Relaxed structures: P4/mmm BaNb4O6(001) on Fdd2 Y3Ge5(001)

3 cells of BaNb4O6(001) on 1 of Y3Ge5(001), with [110] along [100]; the film is strained by −2.4% and −2.9% in the plane and +1.9% along its normal. The learned potential PET-MAD placed the film on the substrate, for up to three pairs of terminations. DFT then relaxed up to 6 Å on each side of the interface, with the rest of the substrate held and the rest of the film rigid, and the same atoms of each slab alone.

The interface (6 Ba, 20 Ge, 24 Nb, 36 O and 12 Y atoms), relaxed in r2SCAN+rVV10:
98
Lattice="5.7444 0 0 -2.8722 8.6555 0 0 0 43.2" pbc="T T F"
Ge 1.438 1.596 7.021
Ge 1.439 7.066 7.02
Y 4.266 1.355 8.043
Y -1.39 7.3 8.056
Y 1.438 4.33 8.259
Ge -1.435 4.328 8.92
Ge 1.263 1.289 9.45
Ge 1.608 7.368 9.45
Ge 2.96 2.829 10.503
Ge -0.089 5.826 10.503
Y -0.036 2.88 11.585
Y 2.907 5.777 11.582
Y 2.872 0.001 11.67
Ge 0 0 12.476
Ge 2.526 3.21 12.985
Ge 0.346 5.446 12.985
Ge 4.303 1.514 13.93
Ge -1.431 7.142 13.93
Y 1.359 1.395 14.992
Y 1.513 7.26 14.991
Y -1.436 4.328 15.056
Ge 1.435 4.327 15.843
Ge 3.924 1.09 16.507
Ge -1.052 7.565 16.505
Ge -0.003 2.816 17.21
Ge 2.874 5.84 17.21
Y 0.024 5.741 18.649
Y 2.848 2.918 18.654
Y 0.002 0.003 18.809
Ge 2.873 0.003 19.333
Ge -0.032 2.933 19.651
Ge 2.903 5.728 19.651
Nb 4.278 1.435 21.51
Nb -1.404 7.224 21.513
O 0 0.003 21.601
Nb 1.437 4.331 21.555
O 2.864 2.877 21.667
O 0.008 5.784 21.669
O 2.872 0.004 21.879
O -0.013 2.891 21.935
O 2.884 5.772 21.936
Nb 0 0.004 23.799
O 1.436 1.443 23.822
Nb 2.866 2.892 23.844
O -1.436 4.33 23.847
Nb 0.005 5.771 23.844
O 1.438 7.217 23.823
Nb 2.873 0.002 23.904
Nb -0.005 2.879 23.922
Nb 2.878 5.779 23.922
Nb 4.311 1.442 25.919
Nb 1.436 4.331 25.922
Nb -1.438 7.219 25.919
O 0 0.002 25.959
O 2.872 0.003 26.035
O 2.87 2.884 25.985
O 0.002 5.776 25.986
O -0.005 2.889 26.052
O 2.875 5.773 26.053
Ba 1.438 1.446 28.058
O 4.308 1.445 28.057
Ba -1.435 4.331 28.058
O 1.436 4.33 28.057
O -1.436 7.215 28.057
Ba 1.438 7.216 28.058
O 0 0.003 30.102
O 2.872 0.004 30.103
O 0 2.889 30.103
O 2.872 2.888 30.102
O 0 5.773 30.102
O 2.872 5.774 30.103
Nb 4.309 1.445 30.175
Nb 1.437 4.33 30.175
Nb -1.435 7.216 30.175
Nb 2.873 0.006 32.227
Nb 0.001 2.891 32.227
Nb 2.875 2.884 32.227
Nb 0.003 5.769 32.227
Nb 2.873 5.776 32.227
Nb -2.869 8.654 32.227
O 1.434 1.444 32.254
O 4.306 4.329 32.254
O 1.434 7.215 32.254
Nb 4.309 1.447 34.306
Nb 1.437 4.333 34.306
Nb -1.436 7.218 34.306
O 0 0.003 34.38
O 2.871 0.004 34.38
O -0.001 2.889 34.38
O 2.872 2.888 34.38
O 0 5.773 34.38
O 2.871 5.774 34.38
Ba 1.441 1.45 36.314
Ba -1.431 4.335 36.314
Ba 1.441 7.221 36.314
O 4.301 1.442 36.388
O 1.428 4.328 36.388
O -1.444 7.213 36.388

The strained slab of P4/mmm BaNb4O6(001) alone (6 Ba, 24 Nb and 36 O atoms), relaxed in r2SCAN+rVV10:
66
Lattice="5.7444 0 0 -2.8722 8.6555 0 0 0 28" pbc="T T F"
O 0.001 2.882 6.71
O 2.873 2.882 6.71
O 0.001 5.768 6.71
O 2.873 5.768 6.71
O -2.872 8.652 6.71
O 0.001 8.652 6.71
Nb 4.31 1.44 6.805
Nb 1.437 4.325 6.804
Nb -1.435 7.21 6.805
Nb 0.001 2.882 8.785
Nb 2.874 2.881 8.786
Nb 0.001 5.767 8.786
Nb 2.874 5.768 8.785
Nb -2.871 8.652 8.786
Nb 0.001 8.652 8.785
O 1.437 1.439 8.874
O -1.435 4.324 8.875
O 1.437 7.21 8.874
Nb 4.309 1.439 10.873
O 0.001 2.882 10.94
O 2.873 2.882 10.939
Nb 1.437 4.324 10.874
O 0.001 5.767 10.939
O 2.873 5.767 10.94
Nb -1.435 7.21 10.873
O -2.871 8.653 10.939
O 0.001 8.652 10.94
Ba 1.437 1.44 12.977
O 4.308 1.439 12.976
Ba -1.435 4.325 12.977
O 1.436 4.324 12.976
O -1.436 7.209 12.976
Ba 1.437 7.21 12.977
O 0 2.883 15.022
O 2.872 2.882 15.021
O 0 5.767 15.021
O 2.872 5.768 15.022
O 0 8.654 15.022
O 2.872 8.653 15.021
Nb 4.309 1.439 15.095
Nb 1.437 4.325 15.095
Nb -1.435 7.21 15.095
Nb 2.873 0 17.146
Nb 0.001 2.885 17.146
Nb 2.875 2.878 17.146
Nb 0.003 5.763 17.146
Nb 2.873 5.77 17.146
Nb -2.87 8.649 17.146
O 1.433 1.438 17.173
O 4.306 4.323 17.173
O 1.433 7.209 17.173
Nb 4.309 1.442 19.225
Nb 1.436 4.327 19.225
Nb -1.436 7.212 19.225
O -0.001 2.883 19.299
O 2.872 2.882 19.299
O 0 5.768 19.299
O 2.871 5.768 19.299
O -0.001 8.654 19.299
O 2.872 8.653 19.299
Ba 1.441 1.444 21.233
Ba -1.431 4.33 21.233
Ba 1.441 7.215 21.233
O 4.3 1.436 21.307
O 1.428 4.322 21.307
O -1.444 7.207 21.307

The interface (6 Ba, 20 Ge, 24 Nb, 36 O and 12 Y atoms), relaxed in r2SCAN+rVV10:
98
Lattice="5.7444 0 0 -2.8722 8.6555 0 0 0 44.8" pbc="T T F"
Ge 1.438 1.596 7.239
Ge 1.439 7.066 7.238
Y 4.266 1.355 8.261
Y -1.39 7.3 8.275
Y 1.438 4.33 8.477
Ge -1.435 4.328 9.139
Ge 1.263 1.289 9.668
Ge 1.608 7.368 9.669
Ge 2.96 2.829 10.722
Ge -0.089 5.826 10.721
Y -0.036 2.88 11.803
Y 2.907 5.777 11.8
Y 2.872 0.001 11.888
Ge 0 0 12.694
Ge 2.526 3.21 13.204
Ge 0.346 5.446 13.204
Ge 4.303 1.514 14.148
Ge -1.431 7.142 14.148
Y 1.347 1.421 15.206
Y 1.525 7.233 15.206
Y -1.437 4.328 15.3
Ge 1.435 4.327 16.21
Ge 3.855 1.028 16.729
Ge -0.986 7.623 16.728
Ge -0.09 2.818 17.537
Ge 2.958 5.832 17.537
Y 2.802 2.94 18.723
Y 0.065 5.71 18.725
Y 2.871 8.653 18.801
Ge -0.001 8.653 19.363
Ge -0.082 2.898 19.962
Ge 2.945 5.748 19.962
Ba 4.269 1.402 22.785
Ba 1.419 4.302 22.787
Ba -1.434 7.192 22.794
O 1.44 1.38 23.01
O 4.285 4.288 23.018
O 1.387 7.201 23.012
Nb 1.414 1.407 24.978
O -0.023 2.846 24.971
O 2.849 2.851 24.97
Nb 4.287 4.292 24.976
O -0.021 5.734 24.97
O 2.853 5.739 24.971
Nb 1.415 7.18 24.982
O -0.023 8.62 24.983
O 2.851 8.62 24.97
O 4.287 1.408 27.103
Nb 2.85 2.85 27.107
Nb -0.022 2.851 27.11
O 1.415 4.292 27.101
Nb -0.021 5.734 27.107
Nb 2.85 5.736 27.109
O -1.457 7.177 27.102
Nb -0.021 8.621 27.108
Nb 2.85 8.619 27.108
Nb 1.415 1.406 29.165
O -0.02 2.849 29.237
O 2.849 2.852 29.237
Nb 4.287 4.292 29.165
O -0.023 5.737 29.237
O 2.852 5.734 29.237
Nb 1.415 7.177 29.165
O -0.02 8.62 29.237
O 2.849 8.622 29.237
O 1.415 1.406 31.281
Ba 4.288 1.407 31.282
Ba 1.416 4.292 31.282
O 4.287 4.291 31.281
Ba -1.456 7.178 31.282
O 1.414 7.176 31.281
O -0.022 2.849 33.312
O 2.851 2.85 33.313
O -0.021 5.735 33.313
O 2.85 5.734 33.312
O -0.022 8.619 33.312
O 2.851 8.62 33.313
Nb 1.416 1.407 33.365
Nb 4.288 4.292 33.365
Nb 1.416 7.177 33.365
O 4.287 1.405 35.344
O 1.415 4.29 35.344
O -1.457 7.175 35.344
Nb -0.017 2.846 35.482
Nb 2.85 2.849 35.483
Nb -0.022 5.734 35.483
Nb 2.855 5.731 35.482
Nb -0.017 8.616 35.482
Nb 2.851 8.619 35.483
Nb 1.418 1.412 37.446
Nb 4.29 4.297 37.446
Nb 1.418 7.182 37.446
O -0.019 2.852 37.565
O 2.848 2.855 37.565
O -0.024 5.74 37.565
O 2.853 5.737 37.565
O -0.019 8.622 37.565
O 2.848 8.625 37.565

The strained slab of P4/mmm BaNb4O6(001) alone (6 Ba, 24 Nb and 36 O atoms), relaxed in r2SCAN+rVV10:
66
Lattice="5.7444 0 0 -2.8722 8.6555 0 0 0 28" pbc="T T F"
O 1.414 1.401 6.697
O 4.284 4.286 6.697
O 1.412 7.172 6.697
Ba 4.288 1.408 6.793
Ba 1.417 4.292 6.793
Ba -1.455 7.178 6.793
O -0.021 2.847 8.711
O 2.851 2.847 8.711
O -0.022 5.732 8.71
O 2.851 5.732 8.71
O -0.021 8.617 8.711
O 2.851 8.617 8.711
Nb 1.414 1.404 8.782
Nb 4.286 4.289 8.782
Nb 1.414 7.174 8.782
O 4.288 1.404 10.858
Nb -0.024 2.848 10.854
Nb 2.848 2.844 10.855
O 1.416 4.289 10.858
Nb -0.024 5.73 10.855
Nb 2.849 5.734 10.854
O -1.457 7.175 10.858
Nb -0.025 8.62 10.854
Nb 2.85 8.616 10.855
Nb 1.415 1.403 12.906
Nb 4.287 4.288 12.906
Nb 1.415 7.174 12.906
O -0.02 2.846 12.979
O 2.849 2.848 12.978
O -0.024 5.733 12.978
O 2.852 5.731 12.979
O -0.02 8.616 12.979
O 2.849 8.619 12.978
O 1.414 1.403 15.023
Ba 4.288 1.404 15.024
Ba 1.416 4.289 15.024
O 4.286 4.288 15.023
Ba -1.457 7.174 15.024
O 1.414 7.173 15.023
Nb 1.416 1.403 17.106
O -0.022 2.846 17.054
O 2.851 2.847 17.055
Nb 4.288 4.289 17.106
O -0.021 5.732 17.055
O 2.85 5.731 17.054
Nb 1.416 7.174 17.106
O -0.022 8.616 17.054
O 2.851 8.617 17.055
O 4.287 1.402 19.085
O 1.415 4.287 19.085
O -1.457 7.172 19.085
Nb -0.018 2.843 19.223
Nb 2.85 2.846 19.225
Nb -0.022 5.731 19.225
Nb 2.855 5.728 19.223
Nb -0.018 8.613 19.223
Nb 2.85 8.616 19.225
Nb 1.418 1.409 21.188
Nb 4.29 4.294 21.188
Nb 1.418 7.179 21.188
O -0.02 2.849 21.307
O 2.848 2.851 21.307
O -0.024 5.737 21.307
O 2.853 5.734 21.307
O -0.02 8.619 21.307
O 2.848 8.622 21.307
